Relaxed structures from a DFT study of one H2 molecule in amorphous SiOₓ with x = 1.75 (modelled as Si40O70)

They can include metastable forms, forms that only their symmetry keeps from distorting, and reference structures, such as a clean host or a free molecule. Many lattices were held, and may come from another functional. Learned potentials proposed many of the starting structures, and made any amorphous part.

A cell of the film with one added H2 (2 H, 70 O and 40 Si atoms), relaxed in r2SCAN+rVV10:
112
Lattice="11.7108 -0.0934 -0.024 -0.0935 11.9076 -0.0671 -0.0239 -0.0672 11.7924" pbc="T T T"
Si 10.571 4.693 -0.003
O 1.155 8.42 0.002
O 2.143 5.924 0.23
Si 7.896 5.989 0.16
O 11.229 6.18 0.155
O 0.191 1.285 0.405
O 4.134 4.186 0.408
O 9.015 4.843 0.422
Si 8.366 0.301 0.519
Si 5.742 3.977 0.512
O 6.453 5.423 0.592
O 10.612 10.041 0.712
Si 6.287 9.957 0.85
O 6.854 11.485 0.831
O 11.343 3.691 0.973
O 8.249 7.313 0.994
Si 0.329 2.434 1.524
O 4.812 9.906 1.535
O 1.921 2.641 1.751
O 8.95 0.985 1.873
O 5.985 3.221 1.932
Si 7.736 8.496 1.97
Si 10.491 9.847 2.324
O 2.663 8.666 2.583
O 9.047 9.181 2.637
O 11.237 1.878 2.841
O -0.012 8.991 2.816
Si 3.852 9.761 2.815
Si 2.822 3.059 3.045
Si 9.989 0.874 3.126
O 3.154 11.2 3.095
O 10.509 11.271 3.107
O 6.843 7.85 3.155
Si 5.098 3.587 3.261
O 2.11 4.435 3.514
Si 1.326 8.414 3.501
O 5.159 5.196 3.553
O 1.093 6.842 3.842
O 2.651 1.791 4.065
O 4.793 9.313 4.069
Si 3.315 0.36 4.382
Si 5.924 8.19 4.449
O 9.19 1.277 4.486
O 5.723 2.901 4.599
Si 1.886 5.623 4.566
O 4.887 0.482 4.751
Si 4.894 6.142 4.862
O 1.597 9.224 4.856
O 3.286 6.251 5.095
Si 5.854 1.555 5.51
O 2.357 11.694 5.546
O 6.932 8.791 5.585
Si 8.141 0.947 5.702
O 1.111 4.884 5.782
O 8.101 11.224 5.771
H 0.353 1.278 6.021
Si 1.996 10.209 6.043
O 5.505 5.406 6.157
H 11.426 1.453 6.272
Si 7.217 10.09 6.508
O 3.304 9.592 6.784
O 5.767 10.743 6.813
O 5.224 1.761 7.023
O 0.736 10.331 7.036
O 8.597 1.687 7.105
O 7.184 3.883 7.435
Si 0.947 4.513 7.35
Si 6.269 5.204 7.538
O 0.866 7.739 7.493
O 11.128 3.959 7.595
Si 4.465 10.287 7.655
O 7.181 6.507 7.85
O 1.811 3.244 7.92
O 7.946 9.729 7.895
Si 0.339 9.169 8.076
Si 8.222 2.867 8.204
O 10.465 9.067 8.224
Si 1.494 6.505 8.35
O 3.894 11.659 8.292
Si 4.755 1.176 8.469
O 3.119 6.657 8.473
O 9.63 5.817 8.565
Si 10.03 4.242 8.743
O 5.199 5.023 8.741
O 4.971 9.221 8.736
Si 8.361 6.759 8.942
Si 8.987 8.962 8.864
O 3.739 2.172 9.214
Si 2.181 2.557 9.347
O 1.136 9.459 9.435
O 6.029 0.979 9.459
Si 4.15 5.961 9.542
O 1.285 1.267 9.766
O 0.87 6.609 9.842
Si 7.083 2.046 10.107
O 10.629 4.064 10.259
O 4.921 7.165 10.319
Si 4.8 8.773 10.268
O 10.885 11.445 10.318
O 7.821 6.256 10.382
O 9.014 9.619 10.35
O 2.047 3.647 10.55
O 3.377 9.277 10.827
Si 0.638 0.341 10.934
Si 1.795 9.547 10.896
O 6.258 3.128 11.005
O 6.017 9.398 11.113
O 8.092 1.343 11.158
Si 3.032 4.787 11.187
Si 9.785 10.703 11.284
Si 0.908 6.785 11.447
O 1.548 11.07 11.396

A cell of the film with one added H2 (2 H, 70 O and 40 Si atoms), relaxed in r2SCAN+rVV10:
112
Lattice="11.7108 -0.0934 -0.024 -0.0935 11.9076 -0.0671 -0.0239 -0.0672 11.7924" pbc="T T T"
Si 10.559 4.69 -0.005
O 1.147 8.414 0.007
O 2.132 5.916 0.234
Si 7.885 5.987 0.161
O 11.219 6.176 0.154
O 0.183 1.283 0.407
O 4.124 4.18 0.41
O 9.004 4.84 0.421
Si 8.356 0.3 0.526
Si 5.733 3.975 0.515
O 6.442 5.423 0.595
O 10.602 10.035 0.712
O 6.843 11.483 0.834
Si 6.276 9.955 0.852
O 11.33 3.688 0.973
O 8.24 7.311 0.994
Si 0.32 2.433 1.525
O 4.803 9.903 1.542
O 1.912 2.645 1.751
O 8.934 0.982 1.885
O 5.978 3.219 1.935
Si 7.727 8.494 1.969
Si 10.482 9.842 2.324
O 2.655 8.663 2.593
O 9.038 9.178 2.638
O 11.229 1.875 2.842
O -0.021 8.986 2.815
Si 3.845 9.758 2.824
Si 2.815 3.06 3.045
Si 9.983 0.869 3.129
O 3.145 11.196 3.105
O 10.504 11.267 3.105
O 6.832 7.848 3.153
Si 5.092 3.584 3.265
O 2.104 4.436 3.515
Si 1.316 8.413 3.507
O 5.157 5.192 3.559
O 1.081 6.842 3.849
O 2.643 1.791 4.062
O 4.788 9.309 4.077
Si 3.3 0.36 4.389
O 9.201 1.271 4.5
Si 5.92 8.184 4.451
O 5.72 2.895 4.6
Si 1.879 5.623 4.568
O 4.872 0.48 4.762
H 8.439 5.339 4.814
Si 4.888 6.138 4.867
O 1.577 9.229 4.861
O 3.279 6.255 5.091
H 8.631 5.936 5.218
Si 5.849 1.55 5.513
O 6.931 8.783 5.586
O 2.334 11.701 5.551
Si 8.138 0.942 5.706
O 1.109 4.881 5.785
O 8.093 11.218 5.772
Si 1.978 10.215 6.047
O 5.482 5.398 6.168
Si 7.209 10.085 6.51
O 3.289 9.597 6.784
O 5.757 10.734 6.812
O 5.226 1.757 7.028
O 0.72 10.331 7.043
O 8.584 1.679 7.113
O 7.173 3.877 7.437
Si 0.937 4.51 7.353
Si 6.259 5.198 7.542
O 0.86 7.736 7.497
O 11.118 3.959 7.591
Si 4.455 10.284 7.655
O 7.171 6.503 7.849
O 1.793 3.232 7.919
O 7.937 9.726 7.897
Si 0.328 9.164 8.081
Si 8.212 2.863 8.207
O 10.454 9.056 8.229
O 3.889 11.657 8.295
Si 1.488 6.501 8.352
Si 4.751 1.173 8.473
O 3.114 6.649 8.472
O 9.62 5.815 8.567
Si 10.02 4.239 8.741
O 4.956 9.216 8.736
O 5.197 5.019 8.752
Si 8.35 6.756 8.944
Si 8.975 8.959 8.868
O 3.73 2.171 9.211
Si 2.172 2.551 9.347
O 1.123 9.455 9.441
O 6.02 0.976 9.468
Si 4.143 5.956 9.547
O 1.28 1.26 9.769
O 0.866 6.606 9.845
Si 7.076 2.044 10.113
O 10.618 4.06 10.258
O 4.909 7.164 10.324
Si 4.788 8.772 10.27
O 10.875 11.444 10.322
O 7.807 6.253 10.383
O 9.001 9.62 10.353
O 2.039 3.643 10.549
O 3.366 9.276 10.83
Si 0.629 0.337 10.938
Si 1.784 9.543 10.901
O 6.251 3.127 11.01
O 6.004 9.399 11.115
O 8.085 1.343 11.165
Si 3.023 4.782 11.189
Si 9.775 10.702 11.288
O 1.536 11.065 11.403
Si 0.9 6.78 11.451

A cell of the film with one added H2 (2 H, 70 O and 40 Si atoms), relaxed in r2SCAN+rVV10:
112
Lattice="11.7108 -0.0934 -0.024 -0.0935 11.9076 -0.0671 -0.0239 -0.0672 11.7924" pbc="T T T"
Si 10.553 4.72 -0.01
O 1.141 8.444 -0.007
O 11.212 6.206 0.148
O 2.125 5.946 0.22
Si 7.879 6.012 0.151
O 0.176 1.311 0.39
O 4.118 4.208 0.398
O 8.999 4.869 0.423
Si 8.35 0.324 0.506
Si 5.726 4 0.503
O 6.436 5.447 0.582
O 10.597 10.065 0.702
Si 6.269 9.981 0.837
O 6.835 11.509 0.813
O 11.329 3.717 0.961
O 8.229 7.341 0.978
Si 0.313 2.458 1.511
O 4.794 9.93 1.522
O 1.905 2.665 1.74
O 8.932 1.002 1.863
O 5.968 3.245 1.924
Si 7.719 8.521 1.958
Si 10.476 9.87 2.313
O 2.647 8.688 2.575
O 9.031 9.205 2.624
O 11.219 1.902 2.825
O -0.028 9.013 2.804
Si 3.836 9.784 2.804
Si 2.804 3.082 3.035
Si 9.974 0.895 3.114
O 6.828 7.873 3.145
O 3.137 11.223 3.085
O 10.497 11.294 3.097
Si 5.08 3.611 3.252
O 2.089 4.456 3.506
O 5.143 5.221 3.543
Si 1.31 8.437 3.491
O 1.074 6.865 3.832
O 2.637 1.813 4.052
O 4.78 9.338 4.057
Si 3.298 0.383 4.372
Si 5.909 8.213 4.438
O 9.175 1.299 4.474
O 5.7 2.925 4.593
Si 1.868 5.646 4.557
O 4.87 0.503 4.744
O 1.578 9.247 4.847
Si 4.877 6.167 4.851
O 3.268 6.275 5.082
Si 5.836 1.577 5.501
O 2.338 11.718 5.536
O 6.916 8.813 5.575
Si 8.125 0.971 5.69
O 1.095 4.909 5.775
O 8.084 11.248 5.76
H 0.38 1.37 5.954
H 11.463 1.663 6.035
Si 1.978 10.233 6.033
O 5.484 5.431 6.149
Si 7.2 10.113 6.498
O 3.287 9.616 6.773
O 5.75 10.765 6.804
O 5.21 1.781 7.016
O 0.719 10.356 7.027
O 8.581 1.712 7.093
Si 0.933 4.536 7.343
O 7.166 3.907 7.423
Si 6.25 5.226 7.528
O 0.851 7.763 7.483
O 11.116 3.98 7.59
Si 4.449 10.308 7.646
O 7.161 6.531 7.842
O 1.801 3.269 7.911
O 7.93 9.752 7.884
Si 0.322 9.192 8.066
Si 8.205 2.891 8.192
O 10.448 9.087 8.214
Si 1.477 6.529 8.341
O 3.88 11.679 8.287
Si 4.742 1.196 8.462
O 9.614 5.842 8.546
O 3.102 6.681 8.465
Si 10.013 4.267 8.732
O 5.181 5.043 8.731
O 4.955 9.239 8.724
Si 8.345 6.781 8.931
Si 8.97 8.984 8.854
O 3.725 2.192 9.207
Si 2.167 2.579 9.338
O 1.117 9.483 9.426
O 6.015 1 9.453
Si 4.133 5.981 9.533
O 1.27 1.288 9.752
O 0.851 6.634 9.833
Si 7.069 2.07 10.098
O 10.604 4.093 10.251
O 4.905 7.185 10.311
Si 4.784 8.793 10.256
O 8.998 9.641 10.34
O 10.87 11.467 10.307
O 7.811 6.27 10.37
O 2.031 3.667 10.543
O 3.361 9.299 10.814
Si 0.623 0.364 10.921
Si 1.78 9.57 10.885
O 6.244 3.15 10.998
O 8.081 1.368 11.147
O 6.001 9.419 11.102
Si 3.015 4.808 11.178
Si 9.77 10.726 11.273
Si 0.891 6.809 11.438
O 1.534 11.094 11.385

A cell of the film with one added H2 (2 H, 70 O and 40 Si atoms), relaxed in r2SCAN+rVV10:
112
Lattice="11.7108 -0.0934 -0.024 -0.0935 11.9076 -0.0671 -0.0239 -0.0672 11.7924" pbc="T T T"
Si 10.597 4.661 0.003
O 1.183 8.387 0.009
O 2.168 5.89 0.237
Si 7.925 5.96 0.167
O 11.256 6.147 0.163
O 0.222 1.255 0.413
O 4.163 4.156 0.415
O 9.041 4.81 0.427
Si 8.396 0.272 0.534
Si 5.771 3.95 0.518
O 6.481 5.397 0.599
O 10.642 10.006 0.716
O 6.885 11.453 0.843
Si 6.315 9.926 0.858
O 11.367 3.659 0.98
O 8.281 7.281 1.004
Si 0.359 2.405 1.531
O 4.842 9.877 1.546
O 1.951 2.618 1.754
O 8.977 0.95 1.893
O 6.016 3.193 1.938
Si 7.766 8.465 1.977
Si 10.523 9.812 2.328
O 2.694 8.635 2.596
O 9.077 9.152 2.643
O 11.271 1.847 2.849
O 0.018 8.953 2.818
Si 3.883 9.731 2.827
Si 2.853 3.032 3.049
Si 10.026 0.838 3.136
O 3.182 11.169 3.109
O 10.55 11.237 3.11
O 6.875 7.818 3.164
Si 5.129 3.557 3.268
O 2.142 4.407 3.521
Si 1.356 8.385 3.511
O 5.19 5.167 3.561
O 1.124 6.813 3.858
O 2.682 1.763 4.066
O 4.826 9.282 4.079
Si 3.34 0.333 4.393
O 9.247 1.236 4.509
Si 5.956 8.158 4.457
O 5.755 2.869 4.604
Si 1.918 5.592 4.577
O 4.912 0.453 4.764
H 8.994 4.675 4.891
Si 4.926 6.11 4.871
O 1.619 9.203 4.863
H 9.497 4.138 5.017
O 3.318 6.218 5.107
Si 5.888 1.524 5.516
O 6.964 8.755 5.594
O 2.376 11.674 5.556
Si 8.178 0.914 5.711
O 1.143 4.849 5.79
O 8.13 11.19 5.778
Si 2.017 10.188 6.051
O 5.538 5.373 6.165
Si 7.245 10.057 6.516
O 3.327 9.57 6.791
O 5.794 10.708 6.818
O 5.266 1.729 7.032
O 0.758 10.304 7.046
O 8.624 1.652 7.117
Si 0.977 4.481 7.36
O 7.207 3.847 7.452
Si 6.298 5.172 7.548
O 0.892 7.709 7.5
O 11.16 3.924 7.602
Si 4.492 10.258 7.661
O 1.837 3.206 7.924
O 7.213 6.474 7.856
O 7.974 9.697 7.903
Si 0.367 9.139 8.085
Si 8.252 2.834 8.214
O 10.494 9.036 8.237
O 3.927 11.632 8.301
Si 1.521 6.476 8.358
Si 4.792 1.147 8.478
O 3.146 6.631 8.483
O 9.662 5.786 8.571
Si 10.06 4.21 8.748
O 5.226 4.997 8.749
O 4.994 9.191 8.743
Si 8.393 6.728 8.949
Si 9.015 8.932 8.874
O 3.772 2.145 9.217
Si 2.214 2.524 9.353
O 1.167 9.429 9.443
O 6.061 0.949 9.473
Si 4.178 5.934 9.552
O 1.32 1.233 9.775
O 0.894 6.577 9.85
Si 7.116 2.017 10.12
O 10.657 4.033 10.265
O 4.949 7.137 10.329
Si 4.827 8.746 10.276
O 10.915 11.417 10.326
O 7.852 6.227 10.389
O 9.038 9.594 10.359
O 2.078 3.616 10.554
O 3.405 9.248 10.839
Si 0.668 0.31 10.943
Si 1.823 9.515 10.905
O 6.289 3.103 11.011
O 6.043 9.373 11.12
O 8.12 1.318 11.179
Si 3.061 4.756 11.194
Si 9.814 10.675 11.292
O 1.576 11.038 11.407
Si 0.934 6.753 11.455

A cell of the film with one added H2 (2 H, 70 O and 40 Si atoms), relaxed in r2SCAN+rVV10:
112
Lattice="11.7661 0.1182 -0.249 0.117 11.8672 0.2287 -0.248 0.2287 11.9931" pbc="T T T"
O 2.654 5.665 0.074
O 10.841 8.35 0.18
O 5.709 10.995 0.336
O 3.303 0.494 0.591
Si 9.414 7.826 0.751
O 8.187 1.398 0.983
O 0.211 5.376 1.033
O 4.863 8.182 1.02
O 4.679 4.292 1.115
Si 4.815 11.796 1.435
O 8.694 8.994 1.598
O 9.719 6.504 1.653
O 5.688 1.07 1.809
Si 11.136 5.811 2.124
Si 7.262 0.842 2.212
O 6.004 6.312 2.343
Si 5.517 4.775 2.387
H 1.79 2.89 2.533
O 6.834 3.866 2.536
Si 5.331 7.787 2.529
O 4.432 10.812 2.655
O 7.66 11.136 2.698
H 2.411 3.15 2.854
O 10.951 4.368 2.854
Si 7.925 9.554 2.908
O 6.521 8.761 3.084
O 2.038 7.222 3.465
O 11.465 8.796 3.478
O 7.561 1.641 3.588
O 4.567 4.603 3.687
Si 0.439 7.198 3.81
O 10.368 1.915 3.9
Si 7.445 3.23 3.892
Si 3.469 7.783 4.022
Si 10.384 3.534 4.124
O 8.826 3.941 4.249
O 8.912 9.312 4.176
Si 3.988 10.716 4.195
O 3.167 9.343 4.377
O 10.728 11.171 4.448
Si 10.475 9.578 4.53
O 3.02 11.933 4.622
Si 10.814 0.734 4.923
O 6.512 3.584 5.164
Si 4.974 4.103 5.186
O 5.285 10.636 5.174
O 0.607 0.972 5.377
O 4.096 2.772 5.45
O 0.228 6.757 5.383
O 3.908 7.023 5.389
Si 2.088 0.487 5.748
O 10.841 9.031 6.024
Si 11.178 4.096 6.228
O 10.042 0.75 6.374
O 0.963 4.427 6.497
Si 4.367 5.936 6.506
Si 0.238 7.813 6.627
O 1.713 8.485 6.579
Si 3.277 2.187 6.74
O 6.576 8.874 6.717
Si 5.518 10.103 6.689
O 10.136 5.221 6.759
O 2.026 11.072 6.943
O 7.973 6.584 7.146
O 11.111 2.882 7.318
O 4.115 9.547 7.318
O 3.138 5.439 7.447
Si 2.497 9.615 7.423
Si 2.199 4.105 7.493
O 5.411 6.64 7.517
O 6.085 11.366 7.521
Si 6.753 7.532 7.622
O 4.308 1.532 7.823
Si 10.17 1.636 7.76
Si 9.002 5.552 7.859
O 6.891 1.9 8.024
O -0.002 7.183 8.083
Si 5.698 0.817 8.195
O 8.258 4.193 8.37
Si 8.213 2.586 8.686
O 1.969 9.41 8.925
O 10.945 0.862 8.968
O 1.637 3.886 8.986
O 9.705 6.316 9.114
O 7.039 7.975 9.139
Si 11.129 7.086 9.319
O 5.591 0.324 9.725
O 2.331 1.682 10.263
O 8.128 2.362 10.317
O 10.9 10.396 10.267
Si 2.177 3.274 10.367
O 0.321 5.986 10.438
Si 2.424 9.428 10.462
O 3.742 8.534 10.573
Si 11.05 11.966 10.632
O 3.614 3.969 10.703
Si 6.99 8.478 10.67
O 7.215 10.095 10.689
Si 11.34 8.919 10.767
O 2.802 10.944 10.852
Si 6.564 11.51 11.152
Si 2.131 0.436 11.273
O 9.68 0.531 11.323
O 4.87 6.3 11.278
O 1.185 8.865 11.345
Si 8.179 1.149 11.43
O 0.528 0.273 11.501
O 1.101 3.719 11.508
O 8.188 7.734 11.49
Si 4.922 7.918 11.485
Si 3.834 5.171 11.767
Si 0.909 5.322 11.782

A cell of the film with one added H2 (2 H, 70 O and 40 Si atoms), relaxed in r2SCAN+rVV10:
112
Lattice="11.7661 0.1182 -0.249 0.117 11.8672 0.2287 -0.248 0.2287 11.9931" pbc="T T T"
O 10.85 8.332 0.185
O 5.715 10.973 0.34
O 3.31 0.48 0.596
Si 9.423 7.807 0.756
O 8.195 1.387 0.983
O 0.227 5.378 1.025
O 4.868 8.168 1.027
O 4.633 4.294 1.127
Si 4.822 11.779 1.438
O 8.703 8.978 1.601
O 9.731 6.485 1.659
O 5.696 1.054 1.807
Si 11.157 5.805 2.122
Si 7.27 0.831 2.211
Si 5.49 4.758 2.394
O 5.99 6.292 2.359
O 6.805 3.841 2.514
Si 5.335 7.774 2.538
O 4.438 10.796 2.658
O 7.667 11.124 2.697
O 11.008 4.36 2.858
Si 7.933 9.542 2.908
O 6.532 8.744 3.086
O 2.047 7.213 3.474
O 11.477 8.795 3.474
O 7.569 1.637 3.583
O 4.556 4.574 3.703
Si 0.446 7.194 3.809
O 10.376 1.911 3.894
Si 7.452 3.231 3.866
Si 3.477 7.775 4.03
Si 10.395 3.531 4.111
O 8.838 3.955 4.176
O 8.922 9.307 4.175
Si 3.995 10.704 4.198
O 3.169 9.335 4.386
O 10.739 11.17 4.438
Si 10.486 9.578 4.523
O 3.029 11.923 4.625
Si 10.826 0.732 4.916
O 6.545 3.603 5.153
Si 4.996 4.089 5.198
O 5.293 10.621 5.173
O 0.619 0.973 5.372
O 0.222 6.753 5.381
O 3.921 7.013 5.394
O 4.153 2.74 5.482
Si 2.095 0.476 5.751
O 10.85 9.036 6.02
Si 11.168 4.085 6.228
O 10.055 0.743 6.366
O 0.955 4.415 6.498
Si 4.372 5.923 6.512
Si 0.235 7.807 6.625
O 1.715 8.47 6.584
Si 3.289 2.172 6.749
O 6.569 8.859 6.725
Si 5.515 10.09 6.691
O 10.125 5.211 6.754
O 2.018 11.059 6.941
O 7.96 6.568 7.144
O 11.103 2.876 7.323
O 4.11 9.538 7.316
O 3.133 5.425 7.439
Si 2.494 9.604 7.425
Si 2.196 4.091 7.487
O 5.402 6.629 7.536
O 6.071 11.358 7.523
Si 6.747 7.519 7.631
Si 10.17 1.621 7.759
O 4.294 1.516 7.856
Si 8.993 5.539 7.857
H 9.192 10.354 7.872
O 6.886 1.885 8.019
O -0.017 7.18 8.079
Si 5.692 0.804 8.204
H 8.615 10.366 8.344
O 8.255 4.176 8.368
Si 8.209 2.569 8.683
O 1.973 9.399 8.929
O 10.949 0.847 8.965
O 1.643 3.865 8.982
O 9.692 6.31 9.11
O 7.042 7.96 9.147
Si 11.116 7.077 9.315
O 5.601 0.304 9.732
O 2.346 1.671 10.27
O 8.124 2.345 10.314
O 10.927 10.386 10.282
Si 2.188 3.263 10.365
O 0.303 5.963 10.422
Si 2.43 9.412 10.467
O 3.755 8.526 10.576
Si 11.058 11.959 10.633
O 3.623 3.966 10.697
Si 6.998 8.461 10.679
O 7.227 10.077 10.698
Si 11.349 8.903 10.773
O 2.798 10.929 10.861
Si 6.573 11.492 11.16
Si 2.137 0.427 11.278
O 9.684 0.519 11.32
O 4.885 6.289 11.286
O 1.196 8.833 11.346
Si 8.184 1.135 11.43
O 0.533 0.278 11.505
O 1.116 3.714 11.508
O 8.197 7.714 11.496
Si 4.93 7.908 11.493
Si 3.831 5.17 11.76
Si 0.911 5.318 11.765
O 2.404 5.907 12.026

A cell of the film with one added H2 (2 H, 70 O and 40 Si atoms), relaxed in r2SCAN+rVV10:
112
Lattice="11.7661 0.1182 -0.249 0.117 11.8672 0.2287 -0.248 0.2287 11.9931" pbc="T T T"
O 10.849 8.346 0.185
O 5.716 10.976 0.343
O 3.311 0.484 0.6
Si 9.425 7.814 0.756
O 8.2 1.392 0.985
O 0.244 5.382 1.033
O 4.864 8.176 1.025
O 4.635 4.302 1.121
Si 4.824 11.784 1.44
O 9.737 6.485 1.647
O 8.703 8.976 1.612
O 5.698 1.062 1.802
H 1.669 9.792 1.777
Si 11.16 5.805 2.121
H 1.418 10.422 2.086
Si 7.271 0.836 2.21
Si 5.489 4.764 2.39
O 5.987 6.3 2.358
O 6.804 3.849 2.512
Si 5.329 7.781 2.536
O 4.452 10.805 2.667
O 7.667 11.128 2.697
O 11.005 4.357 2.852
Si 7.927 9.546 2.914
O 6.523 8.752 3.087
O 2.039 7.238 3.472
O 11.45 8.786 3.482
O 7.567 1.643 3.583
O 4.554 4.578 3.698
Si 0.439 7.197 3.814
O 10.369 1.912 3.898
Si 7.45 3.237 3.864
Si 3.474 7.784 4.032
Si 10.392 3.532 4.109
O 8.836 3.96 4.175
O 8.905 9.313 4.19
Si 4 10.717 4.204
O 3.189 9.341 4.407
O 10.731 11.167 4.444
Si 10.471 9.574 4.536
O 3.017 11.93 4.614
Si 10.813 0.73 4.921
O 6.542 3.607 5.15
Si 4.992 4.093 5.194
O 5.293 10.654 5.189
O 0.607 0.969 5.378
O 0.229 6.753 5.386
O 3.91 7.008 5.39
O 4.148 2.743 5.476
Si 2.088 0.481 5.744
O 10.844 9.031 6.029
Si 11.166 4.09 6.225
O 10.035 0.743 6.367
O 0.954 4.416 6.499
Si 4.369 5.925 6.511
Si 0.238 7.809 6.63
O 1.716 8.478 6.585
Si 3.286 2.173 6.742
O 6.574 8.869 6.721
Si 5.521 10.103 6.699
O 10.124 5.216 6.754
O 2.025 11.065 6.937
O 7.958 6.574 7.141
O 11.096 2.877 7.315
O 4.117 9.546 7.322
O 3.134 5.425 7.442
Si 2.5 9.611 7.423
Si 2.196 4.091 7.487
O 5.4 6.64 7.529
O 6.091 11.358 7.543
Si 6.746 7.528 7.627
O 4.289 1.506 7.843
Si 10.158 1.629 7.755
Si 8.991 5.547 7.855
O 6.873 1.903 8.028
O -0.007 7.178 8.084
Si 5.69 0.81 8.21
O 8.252 4.187 8.37
Si 8.203 2.58 8.686
O 1.975 9.411 8.926
O 10.936 0.852 8.959
O 1.644 3.864 8.983
O 9.69 6.319 9.106
O 7.041 7.968 9.143
Si 11.117 7.08 9.317
O 5.592 0.322 9.742
O 2.363 1.676 10.272
O 8.125 2.354 10.317
O 10.92 10.392 10.273
Si 2.2 3.268 10.364
O 0.297 5.963 10.428
Si 2.43 9.417 10.464
O 3.754 8.529 10.573
Si 11.056 11.966 10.627
O 3.635 3.976 10.686
Si 7 8.475 10.674
O 7.227 10.091 10.688
Si 11.345 8.91 10.768
O 2.798 10.931 10.869
Si 6.571 11.501 11.161
Si 2.14 0.432 11.28
O 9.685 0.525 11.32
O 4.895 6.299 11.283
O 1.192 8.835 11.336
Si 8.185 1.142 11.431
O 0.532 0.295 11.488
O 1.13 3.719 11.51
O 8.198 7.73 11.494
Si 4.932 7.918 11.49
Si 3.839 5.18 11.751
Si 0.92 5.323 11.766
O 2.413 5.919 12.015

A cell of the film with one added H2 (2 H, 70 O and 40 Si atoms), relaxed in r2SCAN+rVV10:
112
Lattice="11.7661 0.1182 -0.249 0.117 11.8672 0.2287 -0.248 0.2287 11.9931" pbc="T T T"
H 10.301 3.626 -0.001
O 10.843 8.358 0.187
O 5.711 10.964 0.344
O 3.305 0.473 0.602
Si 9.427 7.807 0.759
O 8.19 1.391 0.988
O 4.876 8.162 1.033
O 4.607 4.32 1.131
O 0.31 5.424 1.07
Si 4.818 11.771 1.442
O 9.754 6.476 1.64
O 8.698 8.962 1.618
O 5.691 1.047 1.81
Si 11.178 5.811 2.132
Si 7.266 0.83 2.215
Si 5.469 4.758 2.402
O 5.978 6.291 2.392
O 6.783 3.836 2.502
Si 5.329 7.777 2.55
O 4.433 10.792 2.665
O 7.669 11.123 2.701
O 11.031 4.354 2.85
Si 7.929 9.54 2.92
O 6.525 8.748 3.099
O 2.039 7.226 3.487
O 11.467 8.799 3.494
O 7.563 1.643 3.584
O 4.541 4.554 3.712
Si 0.439 7.201 3.829
O 10.37 1.914 3.905
Si 7.45 3.24 3.85
Si 3.47 7.785 4.04
Si 10.396 3.537 4.101
O 8.84 3.969 4.131
O 8.913 9.31 4.192
Si 3.989 10.712 4.206
O 3.166 9.343 4.404
Si 10.476 9.58 4.543
O 10.73 11.172 4.453
O 3.019 11.933 4.622
Si 10.814 0.734 4.929
O 6.56 3.625 5.146
Si 5.004 4.09 5.208
O 5.286 10.638 5.183
O 0.607 0.973 5.389
O 0.219 6.755 5.399
O 3.916 7.014 5.397
O 4.182 2.734 5.515
Si 2.089 0.482 5.753
O 10.842 9.036 6.039
Si 11.157 4.094 6.226
O 10.035 0.744 6.375
O 0.946 4.415 6.508
Si 4.37 5.927 6.516
Si 0.232 7.811 6.641
O 1.71 8.475 6.591
O 6.571 8.868 6.726
Si 5.515 10.098 6.697
Si 3.286 2.17 6.759
O 10.112 5.218 6.753
O 2.025 11.063 6.943
O 7.945 6.568 7.141
O 11.082 2.883 7.319
O 4.113 9.539 7.321
O 3.13 5.424 7.439
Si 2.497 9.608 7.427
Si 2.19 4.092 7.493
O 5.391 6.644 7.543
O 6.076 11.36 7.533
Si 6.74 7.527 7.632
Si 10.152 1.631 7.762
O 4.268 1.494 7.875
Si 8.98 5.544 7.857
O 6.855 1.904 8.012
O -0.014 7.178 8.094
Si 5.68 0.805 8.213
O 8.244 4.182 8.376
Si 8.184 2.572 8.681
O 1.977 9.402 8.931
O 10.937 0.865 8.969
O 1.643 3.875 8.994
O 9.675 6.322 9.107
O 7.045 7.967 9.146
Si 11.101 7.083 9.325
O 5.604 0.308 9.742
O 2.345 1.683 10.283
O 8.084 2.333 10.307
O 10.905 10.398 10.269
Si 2.201 3.276 10.375
O 0.267 5.962 10.444
Si 2.429 9.418 10.47
O 3.75 8.526 10.59
Si 11.05 11.969 10.632
O 3.646 3.971 10.687
Si 7.004 8.468 10.679
O 7.238 10.083 10.699
Si 11.338 8.919 10.77
O 2.8 10.937 10.857
Si 6.572 11.49 11.168
Si 2.135 0.429 11.28
O 9.683 0.539 11.323
O 4.919 6.294 11.28
O 1.184 8.853 11.342
Si 8.174 1.137 11.435
O 0.529 0.275 11.499
O 1.144 3.737 11.529
O 8.2 7.716 11.498
Si 4.938 7.915 11.495
H 9.51 4.178 11.597
Si 3.848 5.186 11.741
Si 0.932 5.344 11.771
O 2.429 5.948 11.964
